Relaxed surfaces of NaNi2SbGe2Al2O12 (C2)

Miller indices refer to the conventional cell with roughly a = 5.3 Å, b = 9.3 Å, c = 9.9 Å, beta = 100.2°. A slab's termination, or an adsorbate's site, needn't be the most stable one. Unless it was free, the lattice is the bulk crystal's, which may come from another functional.

A (001) slab (8 Al, 8 Ge, 4 Na, 8 Ni, 48 O and 4 Sb atoms), relaxed in r2SCAN+U:
80
Lattice="5.3605 0 0 0 9.2385 0 0 0 34.2711" pbc="T T F"
Na 2.596 9.222 8.215
O 3.72 1.81 8.815
O 1.095 2.704 8.822
O 1.098 6.519 8.751
O 3.243 4.611 8.916
O 3.714 7.407 8.885
O 0.462 9.228 8.888
Al 5.324 1.57 9.41
Ge 2.672 3.077 9.351
Al 2.646 6.135 9.398
Ge 5.342 7.641 9.374
O 5.232 1.603 11.21
O 2.688 2.995 11.208
O 2.544 6.214 11.208
O 0.005 7.605 11.209
O 2.596 0.056 11.255
O 5.286 4.669 11.294
Ni 0.83 0.027 12.266
Sb 3.509 1.44 12.264
Ni 0.838 3.137 12.278
Ni 3.516 4.645 12.271
Sb 0.837 6.05 12.284
Ni 3.51 7.752 12.265
O 4.42 0.048 13.242
O 1.8 1.581 13.34
O 4.341 2.992 13.345
O 1.757 4.668 13.268
O 4.48 6.214 13.347
O 1.661 7.62 13.341
Al 1.704 1.538 15.147
Ge 4.366 3.052 15.183
Al 4.382 6.159 15.151
Ge 1.686 7.674 15.184
O 3.327 1.785 15.733
O 0.646 2.817 15.666
O 3.785 4.606 15.658
O 0.648 6.406 15.732
O 3.324 7.439 15.67
O 1.097 9.226 15.652
Na 1.665 4.606 17.132
Na 4.345 9.225 17.139
O 0.002 1.788 18.539
O 2.683 6.405 18.539
O 2.686 2.821 18.602
O 4.913 4.608 18.619
O 0.004 7.438 18.606
O 2.226 9.226 18.614
Al 1.628 1.541 19.121
Ge 4.324 3.056 19.088
Al 4.307 6.159 19.125
Ge 1.644 7.672 19.088
O 1.53 1.596 20.924
O 4.349 3.002 20.93
O 4.21 6.202 20.931
O 1.67 7.613 20.926
O 4.253 0.05 21.003
O 1.59 4.669 21.029
Ni 2.494 0.027 22.001
Sb 5.173 1.432 21.987
Ni 2.5 3.134 22.006
Ni 5.18 4.647 22.005
Sb 2.501 6.061 22.007
Ni 5.172 7.757 21.993
O 0.724 0.051 22.977
O 3.414 4.677 23.016
O 3.466 1.596 23.063
O 0.644 2.987 23.062
O 0.779 6.224 23.062
O 3.322 7.615 23.064
Al 3.364 1.517 24.874
Ge 0.668 3.023 24.898
Al 0.686 6.19 24.861
Ge 3.339 7.697 24.92
O 2.296 2.789 25.386
O 0.188 4.61 25.383
O 4.916 7.325 25.449
O 2.767 9.232 25.355
O 4.912 1.901 25.52
O 2.29 6.431 25.456
Na 3.414 4.604 26.056

A (10-1) slab (12 Al, 12 Ge, 6 Na, 12 Ni, 72 O and 6 Sb atoms), relaxed in r2SCAN+U:
120
Lattice="9.2385 0 0 0 10.4039 0 0 0 30.0521" pbc="T T F"
O 1.613 5.609 7.262
O 8.841 7.807 7.448
O 4.201 4.132 7.559
O 1.927 2.445 7.79
O 6.651 5.9 7.829
O 7.359 2.579 7.927
Sb 2.463 4.244 8.217
Al 0.896 6.904 8.192
Na 4.912 1.991 8.372
Ni 7.819 4.399 8.35
Ge 7.694 7.127 8.56
Ni 5.122 5.217 8.874
O 8.95 5.882 9.203
O 1.781 7.938 9.274
Al 1.543 1.857 9.408
Ge 7.722 1.885 9.469
O 0.012 1.121 9.728
O 3.274 5.643 9.72
O 7.315 8.267 9.813
O 1.635 3.611 10.006
O 4.871 3.551 10.148
O 4.549 8.198 10.142
O 2.841 1.01 10.183
O 6.465 0.982 10.221
O 7.731 3.584 10.284
Ge 3.052 7.376 10.294
O 6.152 5.921 10.427
Al 6.032 7.641 10.822
Ni 0.097 4.295 11.228
Na 9.163 9.423 11.165
Ni 3.229 4.219 11.251
Sb 6.14 4.258 11.418
Ge 3.096 0.845 11.881
Al 6.204 0.923 11.948
O 2.701 7.425 11.993
O 4.65 0.227 12.303
O 0.097 2.722 12.517
O 1.626 4.899 12.476
O 7.683 4.985 12.538
O 6.381 7.653 12.538
O 3.044 2.559 12.591
O 6.292 2.615 12.579
O 4.681 4.789 12.563
O 9.204 7.295 12.686
O 1.828 10.367 12.664
O 7.461 0.034 12.764
Al 1.551 6.627 12.995
Ge 7.668 6.699 13.212
Sb 1.497 3.287 13.72
Ni 4.69 3.253 13.806
Ni 7.827 3.299 13.803
Na 4.63 8.55 13.846
Al 1.586 10.354 14.395
Ge 7.717 10.305 14.469
O 1.887 6.631 14.705
O 0.043 9.658 14.801
O 1.651 1.676 14.935
O 0.137 3.912 14.944
O 3.038 4.003 14.892
O 7.498 6.527 14.925
O 7.668 1.621 15.131
O 4.744 1.713 15.08
O 6.271 3.951 15.109
O 2.869 9.489 15.209
O 4.672 6.357 15.273
O 6.497 9.396 15.299
Ge 3.091 5.723 15.552
Al 6.203 5.655 15.719
Ni 3.206 2.343 16.227
Ni 0.09 2.377 16.229
Sb 6.121 2.325 16.29
Na 0.007 7.499 16.29
Ge 3.059 9.327 16.916
Al 6.184 9.383 17.018
O 2.762 5.634 17.243
O 7.658 3.045 17.443
O 4.607 8.724 17.393
O 6.244 0.706 17.506
O 0.135 0.837 17.467
O 4.725 2.919 17.485
O 1.685 3.038 17.457
O 6.381 5.603 17.464
O 3.095 0.651 17.561
O 1.774 8.415 17.639
O 9.163 5.373 17.809
O 7.347 8.576 18.011
Al 1.521 4.736 18.062
Ge 7.637 4.708 18.26
Sb 1.552 1.414 18.653
Ni 7.882 1.378 18.728
Ni 4.71 1.363 18.753
Na 4.571 6.652 18.953
Al 1.414 8.487 19.354
Ge 7.648 8.595 19.723
O 1.474 10.212 19.729
O 6.314 1.967 19.849
O 3.143 2.12 19.779
O 0.237 2.155 19.84
O 1.767 4.75 19.785
O 9.168 7.83 19.941
O 7.33 4.486 19.971
O 4.541 4.556 20.275
O 7.844 10.336 20.276
O 2.734 8.012 20.386
Al 5.937 3.591 20.575
Ge 2.988 3.837 20.578
O 6.336 7.963 20.674
O 4.571 10.271 21.019
Ni 0.452 0.671 21.237
Na 0.14 3.805 21.459
Ge 3.099 9.199 21.609
Sb 6.787 1.109 21.675
Ni 3.547 1.534 21.838
Al 5.567 8.905 21.928
O 5.531 2.576 22.078
O 2.536 3.211 22.107
O 2.141 0.128 22.249
O 8.415 1.813 22.259
O 4.137 8.318 22.705
O 6.577 10.017 22.805

A (13-1) slab (16 Al, 16 Ge, 8 Na, 16 Ni, 96 O and 8 Sb atoms), relaxed in r2SCAN+U with the first 80 atoms held:
160
Lattice="10.4039 0 0 4.692 17.6447 0 0 0 24.2336" pbc="T T F"
O 0.233 0.623 10.045
O 4.005 3.685 10.034
O 7.781 9.445 10.045
O 11.553 12.507 10.034
O 9.508 4.052 10.054
O 6.652 12.874 10.054
O 4.844 0.719 10.178
O 3.005 6.663 10.221
O 12.392 9.541 10.178
O 10.552 15.485 10.221
Ge 5.716 4.23 10.438
Ge 13.264 13.052 10.438
O 8.497 6.706 10.472
Al 4.726 7.16 10.463
O 5.641 15.528 10.472
Al 12.274 15.982 10.463
Sb 11.798 7.788 10.725
Sb 8.942 16.61 10.725
Ni 3.298 1.836 10.839
Na 8.5 1.858 10.804
Na 5.644 10.68 10.804
Ni 10.846 10.658 10.839
Ni 2.346 4.763 10.862
Ni 9.894 13.585 10.862
Ge 9.379 5.382 11.146
O 5.588 5.805 11.132
Ge 6.524 14.204 11.146
O 13.136 14.627 11.132
Al 8.466 8.305 11.167
Al 5.61 17.128 11.167
O 11.091 5.989 11.45
O 8.235 14.811 11.45
O 1.752 2.931 11.537
O 10.187 8.745 11.501
O 9.3 11.753 11.537
O 7.331 17.568 11.501
O 6.363 3.093 11.563
O 4.695 8.502 11.576
O 3.507 11.915 11.563
O 12.243 17.324 11.576
O 8.733 4.892 12.668
O 12.505 7.954 12.657
O 7.604 8.321 12.678
O 5.877 13.714 12.668
O 9.649 16.776 12.657
O 4.748 17.143 12.678
O 3.957 2.11 12.845
O 2.94 4.988 12.801
O 11.504 10.932 12.845
O 10.488 13.81 12.801
O 9.449 2.153 13.096
Al 5.678 2.606 13.087
Ge 3.812 8.499 13.062
O 6.593 10.975 13.096
Al 13.226 11.429 13.087
Ge 11.36 17.321 13.062
Sb 2.346 3.234 13.349
Sb 9.894 12.057 13.349
Na 6.596 6.127 13.427
Na 14.144 14.949 13.427
Ni 3.298 0.209 13.486
Ni 11.798 6.105 13.463
Ni 10.846 9.032 13.486
Ni 8.942 14.928 13.463
Ge 10.331 0.829 13.77
O 6.54 1.251 13.755
Al 9.418 3.752 13.791
Ge 7.476 9.651 13.77
O 3.684 10.074 13.755
Al 6.562 12.574 13.791
O 1.639 1.436 14.073
O 11.139 4.192 14.125
O 9.187 10.258 14.073
O 8.283 13.014 14.125
O 5.647 3.949 14.2
O 10.252 7.2 14.161
O 4.459 7.362 14.187
O 13.195 12.771 14.2
O 7.396 16.023 14.161
O 12.007 16.184 14.187
O 3.046 5.119 7.045
O 10.595 13.941 7.045
O 4.655 2.786 7.226
O 12.204 11.608 7.226
O 10.183 5.344 7.398
O 2.275 8.345 7.409
O 8.893 8.713 7.412
O 7.328 14.166 7.397
O 9.823 17.167 7.409
O 6.036 17.536 7.412
Ni 10.797 8.801 7.743
Ni 7.94 17.623 7.743
O 10.278 2.426 7.857
Al 6.194 2.971 7.892
Ni 11.934 6.132 7.88
O 7.422 11.248 7.857
Al 3.338 11.793 7.892
Ni 9.079 14.955 7.88
Sb 3.17 3.615 8.139
Na 8.516 6.609 8.108
Sb 10.719 12.437 8.139
Na 5.662 15.432 8.108
O 7.084 1.597 8.246
O 4.228 10.42 8.247
Ge 6.32 0.059 8.52
Ge 0.792 1.126 8.475
Al 10.31 4.047 8.491
Ge 3.464 8.882 8.52
Ge 8.34 9.948 8.475
Al 7.454 12.869 8.491
O 2.576 1.784 8.7
O 10.124 10.606 8.7
O 6.501 4.325 8.873
O 4.864 7.94 8.903
O 3.645 13.147 8.873
O 12.412 16.762 8.903
O 1.608 4.365 9.066
O 10.895 7.389 9.081
O 9.156 13.187 9.066
O 8.039 16.211 9.081
O 4.244 0.482 15.169
O 8.762 4.6 15.215
O 2.216 6.346 15.192
O 11.792 9.304 15.169
O 5.905 13.422 15.215
O 9.764 15.168 15.192
O 3.042 3.523 15.254
O 10.59 12.345 15.254
O 9.852 0.702 15.423
O 6.996 9.524 15.423
Ge 9.299 6.246 15.466
Ge 6.443 15.068 15.466
Ge 4.803 3.985 15.733
Al 3.823 6.814 15.73
Ge 12.352 12.808 15.733
Al 11.371 15.636 15.73
O 8.191 7.424 16.031
O 5.335 16.246 16.031
Ni 1.185 3.897 16.106
Ni 8.733 12.72 16.106
Na 6.578 1.218 16.16
Na 3.722 10.04 16.16
Sb 11.632 7.704 16.252
Sb 8.776 16.526 16.252
Al 0.964 0.361 16.373
Ni 3.271 1.781 16.448
O 4.825 5.579 16.363
Al 8.512 9.184 16.373
Ni 10.819 10.603 16.448
O 12.373 14.401 16.363
O 10.623 5.991 16.685
O 7.767 14.813 16.685
O 1.321 2.097 16.788
O 5.027 2.678 16.817
O 8.869 10.919 16.788
O 12.575 11.5 16.817
O 3.044 7.92 16.945
O 10.592 16.742 16.945
O 10.226 8.771 17.139
O 7.37 17.593 17.139
